Relaxed structures from a DFT study of these cases:
- the reaction Hf(NMe2)4 → Hf(NMe2)3* + NMe2* (Hf(NMe2)4 = tetrakis(dimethylamido)hafnium) at a full inhibitor layer of butanal (bound by butanal → C4H7O* + ½ H2; 4.0 per nm²), less one molecule per cell, on bare W(110)
- tetrakis(dimethylamido)hafnium adsorbed on a full inhibitor layer of butanal (bound by butanal → C4H7O* + ½ H2; 4.0 per nm²), less one molecule per cell, on bare W(110)
- the reaction [C4H7O]* + Hf(NMe2)4 → NMe2* + [C4H7O]Hf(NMe2)3* (Hf(NMe2)4 = tetrakis(dimethylamido)hafnium) at a full inhibitor layer of butanal (bound by butanal → C4H7O* + ½ H2; 4.0 per nm²), less one molecule per cell, on bare W(110)
- the reaction Hf(NMe2)4 → C8H23HfN4* + H* (by C-H scission; Hf(NMe2)4 = tetrakis(dimethylamido)hafnium) at a full inhibitor layer of butanal (bound by butanal → C4H7O* + ½ H2; 4.0 per nm²), less one molecule per cell, on bare W(110)
- the reaction [C4H7O]* + Hf(NMe2)4 → NMe2* + [C4H7O]Hf(NMe2)3* (Hf(NMe2)4 = tetrakis(dimethylamido)hafnium) at a full inhibitor layer of butanal (bound by butanal → C4H7O* + ½ H2; 4.0 per nm²) on bare W(110)
- the reaction Hf(NMe2)4 → C8H23HfN4* + H* (by C-H scission; Hf(NMe2)4 = tetrakis(dimethylamido)hafnium) at a full inhibitor layer of butanal (bound by butanal → C4H7O* + ½ H2; 4.0 per nm²) on bare W(110)
- tetrakis(dimethylamido)hafnium adsorbed on a full inhibitor layer of butanal (bound by butanal → C4H7O* + ½ H2; 4.0 per nm²) on bare W(110)
- the reaction Hf(NMe2)4 → Hf(NMe2)3* + NMe2* (Hf(NMe2)4 = tetrakis(dimethylamido)hafnium) at a full inhibitor layer of butanal (bound by butanal → C4H7O* + ½ H2; 4.0 per nm²) on bare W(110)

They can include metastable forms and reference structures, such as a clean host or a free molecule. Learned potentials proposed many of the starting structures, and made any amorphous part.

A slab (C32H66HfN4O6W84), relaxed in r2SCAN+rVV10 with the first 42 atoms held:
193
Lattice="12.9382 0 0 -5.9863 11.47 0 0 0 30" pbc="T T F"
W 3.862 0.273 6
W 11.586 0.819 6
W 6.373 1.365 6
W 1.159 1.912 6
W 8.883 2.458 6
W 3.669 3.004 6
W -1.545 3.55 6
W 6.179 4.096 6
W 0.965 4.643 6
W 8.69 5.189 6
W 3.476 5.735 6
W -1.738 6.281 6
W 5.986 6.827 6
W 0.772 7.374 6
W 8.497 7.92 6
W 3.283 8.466 6
W -1.931 9.012 6
W 5.793 9.558 6
W 0.579 10.104 6
W -4.635 10.651 6
W 3.09 11.197 6
W 0 0 8.235
W 7.724 0.546 8.235
W 2.51 1.092 8.235
W 10.235 1.639 8.235
W 5.021 2.185 8.235
W -0.193 2.731 8.235
W 7.531 3.277 8.235
W 2.317 3.823 8.235
W 10.042 4.37 8.235
W 4.828 4.916 8.235
W -0.386 5.462 8.235
W 7.338 6.008 8.235
W 2.124 6.554 8.235
W -3.09 7.101 8.235
W 4.635 7.647 8.235
W -0.579 8.193 8.235
W 7.145 8.739 8.235
W 1.931 9.285 8.235
W -3.283 9.832 8.235
W 4.441 10.378 8.235
W -0.772 10.924 8.235
W 6.373 1.359 10.413
W -1.548 3.555 10.447
W 8.688 5.18 10.406
W -1.929 9.002 10.421
W 3.863 0.265 10.49
W 11.585 0.822 10.465
W 1.166 1.897 10.482
W 8.876 2.467 10.473
W 3.655 3.001 10.507
W 6.177 4.085 10.489
W 0.961 4.649 10.468
W 3.484 5.724 10.487
W -1.747 6.28 10.475
W 5.971 6.823 10.51
W 0.766 7.381 10.451
W 8.499 7.913 10.494
W 3.28 8.474 10.471
W 5.801 9.542 10.485
W 0.574 10.116 10.473
W -4.647 10.644 10.505
W 3.087 11.205 10.452
W 10.239 1.626 12.549
W 7.53 3.261 12.559
W 2.268 3.825 12.641
W -0.395 5.442 12.566
W 7.309 5.968 12.64
W -3.091 7.044 12.554
W 1.931 9.28 12.569
W -0.746 10.92 12.565
W 6.91 11.454 12.634
W 4.979 2.151 12.659
W -0.205 2.76 12.744
W 2.111 6.588 12.737
W 4.6 7.646 12.651
W -3.329 9.811 12.682
W 7.691 0.537 12.758
W 2.481 1.085 12.827
W 10.016 4.353 12.776
W 4.812 4.891 12.835
W -0.585 8.152 12.756
W 7.132 8.706 12.832
W 4.423 10.414 12.762
H -1.662 9.662 13.653
O 1.129 0.448 14.39
C 9.489 0.449 14.447
O 3.46 4.298 14.382
O 5.822 8.051 14.398
C -1.186 4.218 14.464
C 1.19 8.005 14.477
C 3.967 1.921 14.645
C 4.418 3.318 14.614
C 6.788 7.077 14.629
C -3.896 10.947 14.623
O 8.129 0.64 14.702
H 10.05 1.404 14.673
O 10.39 4.364 14.717
H -0.64 5.179 14.704
C 6.361 5.676 14.653
O -0.164 8.086 14.73
H 1.719 8.989 14.692
C -4.303 9.538 14.677
H 2.862 1.966 14.805
C -0.474 3.01 14.929
H 5.273 5.681 14.882
C 1.941 6.833 14.947
H 7.54 9.532 14.874
C 4.176 10.707 14.956
H 11.74 2.279 15.296
H 7.129 3.756 15.33
H 1.246 6.088 15.34
H 5.094 3.599 15.417
H 7.482 7.372 15.41
H 3.43 10.013 15.36
H -3.195 11.246 15.394
H 4.657 0.059 15.508
H 8.221 5.09 15.541
H -3.506 7.668 15.466
H 12.03 0.125 15.569
C 7.166 4.816 15.628
H 3.741 7.851 15.558
H 1.225 4.073 15.718
C -3.532 8.735 15.725
H -2.482 9.05 15.695
H 0.979 10.813 15.672
C 4.648 1.128 15.753
H 5.703 1.424 15.772
H 1.308 2.334 15.896
H 3.691 6.143 15.948
C 3.085 7.053 15.915
C 5.315 10.87 15.943
C 0.628 3.187 15.955
H 5.841 9.913 16.018
H 0.038 9.363 16.398
C 0.584 10.297 16.548
H -0.726 7.377 16.744
H 7.846 0.913 16.956
H 2.932 1.113 17.092
C 3.997 1.365 17.116
C 6.712 4.97 17.08
C -4.092 8.939 17.133
H 5.669 4.665 17.214
H 7.81 8.595 17.203
H 10.357 0.804 17.309
C 2.619 7.366 17.338
C 4.845 11.289 17.337
H 4.069 2.419 17.401
C 0.075 3.265 17.379
H 6.788 6.014 17.399
H 2.05 8.301 17.365
H -4.086 10.001 17.395
H -0.72 4.01 17.45
H -2.121 6.595 17.497
H -0.359 2.304 17.671
H 1.977 6.569 17.724
C -1.085 6.921 17.668
H 4.116 10.572 17.73
N 0.737 10.782 17.741
H 7.332 4.368 17.752
C 7.415 0.589 17.905
H 4.458 0.761 17.902
H -0.486 6.022 17.857
H -3.5 8.403 17.879
H 3.468 7.482 18.019
H 5.681 11.34 18.042
H 0.854 3.518 18.106
H 6.701 1.339 18.257
H 8.205 0.481 18.65
N -1.001 7.833 18.791
Hf -0.115 9.551 19.296
H -3.422 11.4 19.807
H -2.646 7.104 19.918
H -3.173 9.653 19.894
C -1.563 7.269 20.008
N -1.435 10.801 20.182
H 4.443 1.437 20.29
H -1.092 6.311 20.267
H 1.354 7.057 20.258
C -2.865 10.606 20.325
N 1.437 9.142 20.526
H 6.038 0.761 20.624
H 2.973 7.694 20.559
C 4.966 0.593 20.761
C 1.913 7.804 20.824
H -1.414 7.945 20.868
H 3.26 10.098 20.989
H 1.842 11.149 21.033
C 2.195 10.139 21.255
H -3.17 10.624 21.381
H 4.761 0.634 21.84
H 1.814 7.573 21.895
H 2.118 9.994 22.342

A slab (C32H66HfN4O6W84), relaxed in r2SCAN+rVV10 with the first 42 atoms held:
193
Lattice="12.9382 0 0 -5.9863 11.47 0 0 0 30" pbc="T T F"
W 3.862 0.273 6
W 11.586 0.819 6
W 6.373 1.365 6
W 1.159 1.912 6
W 8.883 2.458 6
W 3.669 3.004 6
W -1.545 3.55 6
W 6.179 4.096 6
W 0.965 4.643 6
W 8.69 5.189 6
W 3.476 5.735 6
W -1.738 6.281 6
W 5.986 6.827 6
W 0.772 7.374 6
W 8.497 7.92 6
W 3.283 8.466 6
W -1.931 9.012 6
W 5.793 9.558 6
W 0.579 10.104 6
W -4.635 10.651 6
W 3.09 11.197 6
W 0 0 8.235
W 7.724 0.546 8.235
W 2.51 1.092 8.235
W 10.235 1.639 8.235
W 5.021 2.185 8.235
W -0.193 2.731 8.235
W 7.531 3.277 8.235
W 2.317 3.823 8.235
W 10.042 4.37 8.235
W 4.828 4.916 8.235
W -0.386 5.462 8.235
W 7.338 6.008 8.235
W 2.124 6.554 8.235
W -3.09 7.101 8.235
W 4.635 7.647 8.235
W -0.579 8.193 8.235
W 7.145 8.739 8.235
W 1.931 9.285 8.235
W -3.283 9.832 8.235
W 4.441 10.378 8.235
W -0.772 10.924 8.235
W 6.367 1.364 10.416
W 8.689 5.18 10.395
W -1.912 9.006 10.438
W 3.868 0.261 10.482
W 11.585 0.826 10.478
W 1.168 1.887 10.477
W 8.869 2.448 10.481
W 3.656 2.999 10.499
W -1.563 3.539 10.47
W 6.175 4.089 10.468
W 0.954 4.655 10.454
W 3.48 5.73 10.474
W -1.744 6.289 10.477
W 5.978 6.833 10.49
W 0.768 7.396 10.469
W 8.509 7.919 10.482
W 3.273 8.476 10.47
W 5.808 9.556 10.489
W 0.59 10.125 10.498
W -4.633 10.645 10.501
W 3.1 11.209 10.45
W 7.531 3.269 12.548
W 12.902 0.008 12.649
W 4.969 2.158 12.638
W 2.255 3.833 12.596
W -0.386 5.483 12.569
W 7.329 5.974 12.606
W -3.071 7.077 12.562
W 4.613 7.644 12.62
W 1.938 9.299 12.601
W -0.779 10.917 12.575
W 10.185 1.611 12.701
W -0.161 2.81 12.726
W 10.012 4.378 12.746
W 2.103 6.592 12.735
W -3.294 9.812 12.669
W 4.449 10.377 12.716
W 2.489 1.068 12.833
W 4.84 4.913 12.777
W -0.602 8.2 12.788
W 7.167 8.705 12.8
W 7.662 0.564 12.865
O 3.467 4.366 14.277
O 5.864 8.043 14.339
O 1.183 0.477 14.4
C -1.124 4.237 14.415
C 11.048 0.294 14.513
C 4.395 3.363 14.541
C 1.252 8.016 14.481
O 10.34 1.479 14.618
C 3.888 1.987 14.615
H -0.623 5.253 14.604
C 6.354 5.673 14.609
C 6.811 7.058 14.577
C -4.32 9.553 14.634
C -3.865 10.948 14.625
H 2.776 2.097 14.698
O 10.45 4.319 14.663
H 1.861 8.942 14.697
H 7.507 9.598 14.744
H 12.074 0.416 14.878
N 7.549 0.605 14.893
C -0.338 3.111 14.931
H 5.277 5.68 14.861
C 1.985 6.814 14.93
O -0.082 8.193 15.001
C 4.411 10.543 14.98
H 0.264 10.423 15.062
H 7.068 3.744 15.196
H 3.372 10.74 15.218
H 1.285 6.083 15.344
H 4.089 7.197 15.299
H 7.514 7.33 15.349
H -1.012 2.376 15.359
H 8.539 2.421 15.362
H 5.055 3.642 15.358
H 8.237 5.017 15.377
H -3.547 7.695 15.432
H -3.191 11.211 15.431
H 1.519 4.086 15.475
C 7.18 4.781 15.526
C 0.958 11.016 15.661
H 4.455 0.233 15.802
C 8.054 1.582 15.847
C -3.703 8.728 15.755
C 4.446 1.322 15.864
H 5.491 1.619 15.919
H 1.363 2.407 15.937
C 0.819 3.35 15.873
H -2.085 6.172 15.901
C 3.173 7.03 15.862
H -2.697 9.128 15.946
H 6.205 9.855 15.918
H 1.734 10.332 16.072
C 5.149 9.952 16.164
H 3.701 4.994 16.378
H 3.018 7.961 16.41
H 4.804 8.946 16.403
H 8.791 1.12 16.517
H 7.232 1.946 16.481
H 0.425 11.417 16.519
C 3.386 5.911 16.867
H 7.378 8.438 16.86
C 6.844 4.881 17.013
C -2.327 6.018 16.952
C -4.54 8.782 17.035
C 3.722 1.795 17.125
H 3.599 2.881 17.114
H 9.528 6.157 17.07
H 11.457 0.37 17.201
H 2.723 1.36 17.204
H 5.845 4.501 17.235
H -2.106 4.971 17.19
Hf -0.185 8.215 17.165
C 0.398 3.752 17.286
H 0.007 4.772 17.31
H 2.463 5.697 17.403
H 6.883 5.92 17.355
H -4.611 9.805 17.41
C 5.043 10.852 17.398
H 7.562 4.306 17.604
H 4.153 6.182 17.597
H -0.381 3.085 17.669
H 4.004 11.008 17.698
N -1.587 6.936 17.793
H -4.118 8.152 17.818
H 2.612 9.377 17.872
H 4.274 1.532 18.028
H 1.247 3.71 17.975
N -0.748 9.897 18.189
H 5.574 10.417 18.25
N 1.371 7.746 18.392
H -2.545 11.004 18.444
H -2.72 9.251 18.489
H 1.18 10.746 18.454
H 3.453 8.023 18.614
C 2.518 8.6 18.633
H 5.834 0.383 18.742
C -2.07 10.071 18.766
C 0.17 10.809 18.852
H 0.545 5.992 19.229
C -1.941 6.79 19.193
H -3.019 6.942 19.343
C 1.307 6.739 19.44
H 2.268 6.215 19.53
H -1.699 5.783 19.557
H 2.456 9.095 19.612
H -1.407 7.512 19.813
H -2.013 10.098 19.865
H 0.219 10.599 19.931
H 1.093 7.19 20.421

A slab (C32H66HfN4O6W84), relaxed in r2SCAN+rVV10 with the first 42 atoms held:
193
Lattice="12.9382 0 0 -5.9863 11.47 0 0 0 30" pbc="T T F"
W 3.862 0.273 6
W 11.586 0.819 6
W 6.373 1.365 6
W 1.159 1.912 6
W 8.883 2.458 6
W 3.669 3.004 6
W -1.545 3.55 6
W 6.179 4.096 6
W 0.965 4.643 6
W 8.69 5.189 6
W 3.476 5.735 6
W -1.738 6.281 6
W 5.986 6.827 6
W 0.772 7.374 6
W 8.497 7.92 6
W 3.283 8.466 6
W -1.931 9.012 6
W 5.793 9.558 6
W 0.579 10.104 6
W -4.635 10.651 6
W 3.09 11.197 6
W 0 0 8.235
W 7.724 0.546 8.235
W 2.51 1.092 8.235
W 10.235 1.639 8.235
W 5.021 2.185 8.235
W -0.193 2.731 8.235
W 7.531 3.277 8.235
W 2.317 3.823 8.235
W 10.042 4.37 8.235
W 4.828 4.916 8.235
W -0.386 5.462 8.235
W 7.338 6.008 8.235
W 2.124 6.554 8.235
W -3.09 7.101 8.235
W 4.635 7.647 8.235
W -0.579 8.193 8.235
W 7.145 8.739 8.235
W 1.931 9.285 8.235
W -3.283 9.832 8.235
W 4.441 10.378 8.235
W -0.772 10.924 8.235
W 6.366 1.354 10.408
W -1.549 3.562 10.439
W 8.69 5.182 10.401
W -1.914 9.004 10.441
W 3.09 11.182 10.447
W 3.866 0.254 10.491
W 11.592 0.835 10.473
W 1.168 1.885 10.485
W 8.868 2.447 10.479
W 3.655 3.001 10.497
W 6.181 4.086 10.474
W 0.954 4.656 10.461
W 3.481 5.727 10.483
W -1.74 6.288 10.475
W 5.977 6.831 10.491
W 0.765 7.391 10.478
W 8.508 7.92 10.477
W 3.268 8.461 10.463
W 5.805 9.572 10.522
W 0.586 10.123 10.5
W -4.635 10.643 10.531
W 10.19 1.653 12.514
W 7.521 3.26 12.545
W 4.986 2.146 12.63
W 2.244 3.819 12.599
W -0.389 5.453 12.585
W 7.311 5.982 12.632
W -3.069 7.083 12.555
W 4.611 7.657 12.629
W 1.965 9.307 12.618
W 4.4 10.366 12.644
W -0.755 10.923 12.593
W 12.869 0.064 12.749
W -0.219 2.771 12.727
W 10.015 4.383 12.725
W -3.279 9.802 12.688
W 2.48 1.085 12.828
W 4.827 4.911 12.784
W 2.094 6.595 12.756
W -0.601 8.196 12.783
W 7.227 8.646 12.807
W 7.707 0.545 12.886
O 3.458 4.339 14.288
O 5.559 10.989 14.34
O 1.237 0.488 14.41
C -1.187 4.17 14.435
O 5.825 8.11 14.353
C 4.418 3.36 14.537
C 1.255 8.048 14.495
C 3.948 1.969 14.611
C 6.333 5.706 14.622
C 6.775 7.111 14.588
C -3.828 10.935 14.632
O 10.382 4.288 14.658
H -0.65 5.136 14.7
H 1.878 8.976 14.697
C -4.356 9.561 14.663
H 2.844 2.046 14.76
H 7.493 9.632 14.836
N 7.954 0.712 14.866
C -0.504 2.962 14.927
H 5.261 5.695 14.889
H 9.252 2.377 14.964
C 1.979 6.841 14.954
O -0.074 8.256 15.02
H 7.12 3.78 15.221
H 11.695 2.264 15.333
H 5.079 3.653 15.349
H 0.594 10.655 15.333
H 8.236 5.099 15.395
H 1.27 6.109 15.359
H 4.084 7.22 15.359
H 7.458 7.378 15.38
H -3.146 11.186 15.438
H 1.366 3.869 15.487
C 7.187 4.83 15.545
H -3.622 7.69 15.469
C 8.844 1.591 15.6
H 4.634 0.195 15.706
C 5.755 11.017 15.671
C 4.599 1.284 15.805
H 5.643 1.606 15.82
C -3.742 8.729 15.78
C 1.392 11.236 15.797
H 1.196 2.189 15.94
C 0.658 3.136 15.887
H -2.161 6.158 15.872
C 3.16 7.034 15.903
H 12.584 0.171 15.966
H 9.668 1.023 16.048
H -2.724 9.101 15.965
H 4.205 9.742 16.247
H 2.171 10.547 16.168
H 3.669 4.977 16.35
H 8.302 2.083 16.425
H 3.001 7.945 16.486
C 5.019 10.378 16.582
H 6.971 0.291 16.666
H 7.298 8.612 16.837
C 3.352 5.875 16.87
C -2.402 6.008 16.924
C 6.842 4.931 17.031
H 9.458 6.171 17.05
C -4.593 8.839 17.047
C 3.907 1.697 17.102
H 3.793 2.783 17.148
H 2.904 1.266 17.17
H 5.855 4.516 17.249
H -2.203 4.957 17.161
Hf -0.219 8.179 17.164
C 0.25 3.547 17.301
H -0.145 4.566 17.32
H 2.416 5.642 17.376
H 6.839 5.974 17.361
H -4.572 9.861 17.433
H 7.577 4.39 17.633
H 4.104 6.112 17.627
H -0.523 2.881 17.699
N -1.639 6.906 17.765
H -4.253 8.165 17.835
H 4.468 1.383 17.982
H 1.107 3.514 17.98
H 2.595 9.273 17.997
C 5.278 10.546 18.047
N -0.76 9.878 18.178
H 6.316 10.863 18.194
H 10.532 1.1 18.319
N 1.298 7.656 18.424
H -2.758 9.29 18.436
H 1.187 10.661 18.466
H 5.178 9.58 18.554
H 3.306 11.345 18.55
C 10.347 0.102 18.723
H 3.375 7.867 18.711
C 2.459 8.471 18.724
H -2.487 11.019 18.651
C -2.058 10.024 18.813
H 5.876 0.296 18.885
C 0.19 10.71 18.895
H 0.432 5.879 19.167
C -2.008 6.767 19.161
H -3.075 6.981 19.31
C 1.205 6.6 19.421
H -1.828 5.742 19.513
H 2.155 6.055 19.494
H 2.384 8.935 19.719
H 10.514 0.131 19.802
H -1.435 7.447 19.794
H -1.977 9.883 19.904
H 0.264 10.406 19.951
H 0.989 7.007 20.422

A slab (C24H42O6W84), relaxed in r2SCAN+rVV10 with the first 42 atoms held:
156
Lattice="12.9382 0 0 -5.9863 11.47 0 0 0 25" pbc="T T F"
W 3.862 0.273 6
W 11.586 0.819 6
W 6.373 1.365 6
W 1.159 1.912 6
W 8.883 2.458 6
W 3.669 3.004 6
W -1.545 3.55 6
W 6.179 4.096 6
W 0.965 4.643 6
W 8.69 5.189 6
W 3.476 5.735 6
W -1.738 6.281 6
W 5.986 6.827 6
W 0.772 7.374 6
W 8.497 7.92 6
W 3.283 8.466 6
W -1.931 9.012 6
W 5.793 9.558 6
W 0.579 10.104 6
W -4.635 10.651 6
W 3.09 11.197 6
W 0 0 8.235
W 7.724 0.546 8.235
W 2.51 1.092 8.235
W 10.235 1.639 8.235
W 5.021 2.185 8.235
W -0.193 2.731 8.235
W 7.531 3.277 8.235
W 2.317 3.823 8.235
W 10.042 4.37 8.235
W 4.828 4.916 8.235
W -0.386 5.462 8.235
W 7.338 6.008 8.235
W 2.124 6.554 8.235
W -3.09 7.101 8.235
W 4.635 7.647 8.235
W -0.579 8.193 8.235
W 7.145 8.739 8.235
W 1.931 9.285 8.235
W -3.283 9.832 8.235
W 4.441 10.378 8.235
W -0.772 10.924 8.235
W 6.379 1.354 10.419
W -1.54 3.565 10.442
W 8.688 5.185 10.411
W -1.935 9.007 10.411
W 3.084 11.197 10.435
W 3.863 0.264 10.492
W 11.589 0.839 10.478
W 1.17 1.89 10.499
W 8.89 2.484 10.468
W 3.658 2.998 10.515
W 6.183 4.085 10.49
W 0.967 4.649 10.47
W 3.485 5.718 10.49
W -1.739 6.289 10.465
W 5.973 6.827 10.501
W 0.775 7.38 10.458
W 8.496 7.916 10.473
W 3.271 8.458 10.468
W 5.799 9.575 10.532
W 0.559 10.084 10.469
W -4.648 10.65 10.535
W 10.182 1.665 12.536
W -3.077 7.088 12.537
W 7.7 0.557 12.581
W 7.531 3.247 12.587
W 2.259 3.812 12.645
W -0.379 5.465 12.554
W 4.604 7.641 12.646
W 1.974 9.344 12.599
W -0.761 10.912 12.572
W 5.009 2.144 12.673
W 7.304 5.974 12.652
W -3.292 9.807 12.654
W 4.396 10.396 12.665
W 12.878 0.068 12.768
W 2.483 1.069 12.848
W -0.223 2.766 12.754
W 10.018 4.386 12.762
W 4.807 4.908 12.819
W 2.119 6.616 12.779
W -0.597 8.192 12.765
W 7.236 8.622 12.824
O 5.588 10.823 14.324
C -1.189 4.258 14.438
O 3.487 4.263 14.365
C 1.131 8.113 14.411
O 5.809 8.113 14.36
O 1.26 0.432 14.453
C 4.457 3.297 14.62
C 6.768 7.133 14.617
H 1.684 9.104 14.612
C -3.783 10.891 14.646
C 4.029 1.893 14.669
O 10.39 4.432 14.69
H -0.624 5.214 14.669
C 6.343 5.722 14.656
O -0.222 8.278 14.694
C -4.263 9.499 14.684
H 2.947 1.896 14.915
C -0.517 3.044 14.933
H 5.261 5.714 14.909
C 1.888 6.977 14.963
H 7.612 9.515 14.977
H 11.663 2.358 15.319
H 7.172 3.823 15.328
H -3.469 7.568 15.307
H 4.87 0.009 15.387
H 5.139 3.608 15.406
H 1.186 6.236 15.359
H 7.444 7.427 15.415
H -3.068 11.157 15.417
H 8.23 5.185 15.52
H -2.37 8.899 15.505
H 3.269 11.109 15.494
C 5.34 11.36 15.549
H 5.885 1.401 15.606
H 1.324 3.964 15.572
C 7.184 4.884 15.625
H 3.886 7.614 15.581
C -3.422 8.623 15.617
C 4.843 1.071 15.673
C 0.595 3.237 15.948
C 2.934 7.32 16.028
H 12.227 0.225 16.057
H 1.134 2.292 16.063
C 4.119 11.466 16.076
H 3.462 5.27 16.505
H 9.374 2.619 16.642
H 2.59 8.201 16.59
H 7.967 1.567 16.802
C 3.146 6.181 17.017
C 4.34 1.227 17.107
C 6.754 5.026 17.084
C -3.835 8.76 17.082
H 3.306 0.884 17.208
H -0.449 4.657 17.222
H 5.737 4.661 17.245
H 8.057 8.477 17.233
C 8.916 1.849 17.268
C 0.06 3.692 17.305
C 9.831 0.628 17.399
H 4.364 2.277 17.412
H 6.775 6.074 17.393
H -3.726 9.794 17.419
H 2.216 5.952 17.544
H -0.665 2.974 17.698
H 7.424 4.467 17.74
H -3.217 8.13 17.724
H 4.956 0.658 17.806
H 3.9 6.443 17.763
H 10.775 0.919 17.872
H 0.865 3.797 18.037
H 3.373 11.368 18.068
H 8.696 2.281 18.246

A slab (C28H59HfN4O5W84), relaxed in r2SCAN+rVV10 with the first 42 atoms held:
181
Lattice="12.9382 0 0 -5.9863 11.47 0 0 0 27.5" pbc="T T F"
W 3.862 0.273 6
W 11.586 0.819 6
W 6.373 1.365 6
W 1.159 1.912 6
W 8.883 2.458 6
W 3.669 3.004 6
W -1.545 3.55 6
W 6.179 4.096 6
W 0.965 4.643 6
W 8.69 5.189 6
W 3.476 5.735 6
W -1.738 6.281 6
W 5.986 6.827 6
W 0.772 7.374 6
W 8.497 7.92 6
W 3.283 8.466 6
W -1.931 9.012 6
W 5.793 9.558 6
W 0.579 10.104 6
W -4.635 10.651 6
W 3.09 11.197 6
W 0 0 8.235
W 7.724 0.546 8.235
W 2.51 1.092 8.235
W 10.235 1.639 8.235
W 5.021 2.185 8.235
W -0.193 2.731 8.235
W 7.531 3.277 8.235
W 2.317 3.823 8.235
W 10.042 4.37 8.235
W 4.828 4.916 8.235
W -0.386 5.462 8.235
W 7.338 6.008 8.235
W 2.124 6.554 8.235
W -3.09 7.101 8.235
W 4.635 7.647 8.235
W -0.579 8.193 8.235
W 7.145 8.739 8.235
W 1.931 9.285 8.235
W -3.283 9.832 8.235
W 4.441 10.378 8.235
W -0.772 10.924 8.235
W 6.375 1.351 10.413
W 8.7 5.184 10.418
W -1.956 9.014 10.448
W 3.083 11.205 10.45
W 3.864 0.266 10.484
W 11.605 0.823 10.483
W 1.171 1.905 10.469
W 8.879 2.465 10.475
W 3.662 3.014 10.497
W -1.542 3.556 10.454
W 6.185 4.082 10.488
W 0.958 4.648 10.473
W 3.484 5.722 10.485
W -1.75 6.292 10.485
W 5.967 6.813 10.495
W 0.757 7.383 10.455
W 8.493 7.904 10.485
W 3.274 8.466 10.471
W 5.798 9.54 10.478
W 0.567 10.109 10.48
W -4.649 10.649 10.494
W 10.251 1.643 12.555
W 5.024 2.154 12.636
W 7.543 3.256 12.577
W 2.284 3.833 12.64
W -0.384 5.446 12.562
W 7.319 5.959 12.616
W -3.084 7.124 12.622
W 1.941 9.274 12.57
W -3.304 9.823 12.638
W -0.78 10.905 12.588
W 6.953 11.465 12.649
W 2.523 1.083 12.696
W 4.592 7.642 12.659
W 7.085 8.738 12.713
W 4.409 10.402 12.714
W 7.704 0.529 12.777
W -0.181 2.717 12.796
W 10.025 4.361 12.767
W 4.818 4.894 12.813
W 2.119 6.587 12.754
W -0.605 8.182 12.795
C 9.534 0.431 14.432
O 3.504 4.186 14.37
O 5.922 8.07 14.351
C -1.163 4.263 14.455
C 1.203 8.051 14.466
H 10.043 1.437 14.615
C 3.895 1.767 14.573
C 6.37 5.676 14.638
C 6.843 7.058 14.606
O 8.18 0.528 14.704
H 2.758 1.732 14.677
C 4.367 3.137 14.653
O 10.413 4.412 14.699
H -0.614 5.231 14.674
O -0.155 8.201 14.715
H 1.759 9.012 14.694
H 5.274 5.696 14.848
C 1.912 6.851 14.942
H -2.574 7.342 14.871
C 4.344 10.76 14.903
C -0.473 3.066 14.967
H -3.46 9.645 15.034
H 12.246 0.281 15.075
H 7.048 3.717 15.287
H 1.191 6.122 15.322
H 7.581 7.355 15.345
H -1.603 11.264 15.292
H -1.212 2.386 15.393
H 3.725 10.028 15.425
H 5.644 0.995 15.528
H 5.056 3.381 15.457
H 1.425 3.936 15.529
H 8.205 4.994 15.507
C 4.561 0.841 15.582
C 7.139 4.77 15.597
H 3.648 7.901 15.66
H 6.203 10.111 15.713
C 5.633 11.04 15.652
C 0.666 3.269 15.949
H 3.709 6.163 15.873
C 3.044 7.029 15.934
C -2.709 7.233 15.989
H 1.165 2.304 16.096
H 9.276 6.713 16.145
C -3.631 9.427 16.124
H -4.661 9.043 16.185
H 0.534 10.324 16.174
H -1.899 6.577 16.314
N -2.651 8.514 16.626
H -3.596 10.385 16.644
H 10.799 1.049 17.027
C 4.077 1.086 17.009
C 11.402 0.137 17.055
H 2.996 0.946 17.096
C 6.697 4.932 17.05
H 2.026 10.112 17.105
C 0.993 10.49 17.149
H 5.637 4.697 17.179
H -0.244 4.809 17.194
H 7.049 0.105 17.312
H 4.3 2.109 17.326
C 0.193 3.81 17.297
H 6.842 5.964 17.383
C 2.536 7.147 17.371
H 12.352 0.374 17.543
H 1.794 7.943 17.47
H 4.563 0.403 17.709
H -0.569 3.159 17.736
H 7.274 4.28 17.711
H 2.052 6.216 17.677
H 4.885 10.882 17.679
H 1.023 3.883 18.005
H 3.354 7.346 18.07
N 0.231 9.836 18.186
Hf -1.522 8.84 18.32
H -3.268 6.538 18.789
H -2.209 5.138 18.954
H -4.362 8.642 19.033
N -1.25 7.01 19.178
C -2.406 6.149 19.341
H -4.863 10.315 19.298
H 1.834 9.495 19.535
N -2.782 9.97 19.459
C 0.844 9.975 19.494
H 0.149 5.484 19.586
C -4.155 9.537 19.628
H 0.769 7.13 19.743
H 0.97 11.03 19.778
H 2.828 0.533 19.895
C -0.109 6.502 19.907
H 4.507 0.018 20.098
C -2.517 11.169 20.219
H 0.225 9.504 20.273
H -2.703 6.049 20.397
H -4.391 9.303 20.676
H -0.302 6.459 20.991
H -2.7 11.019 21.294
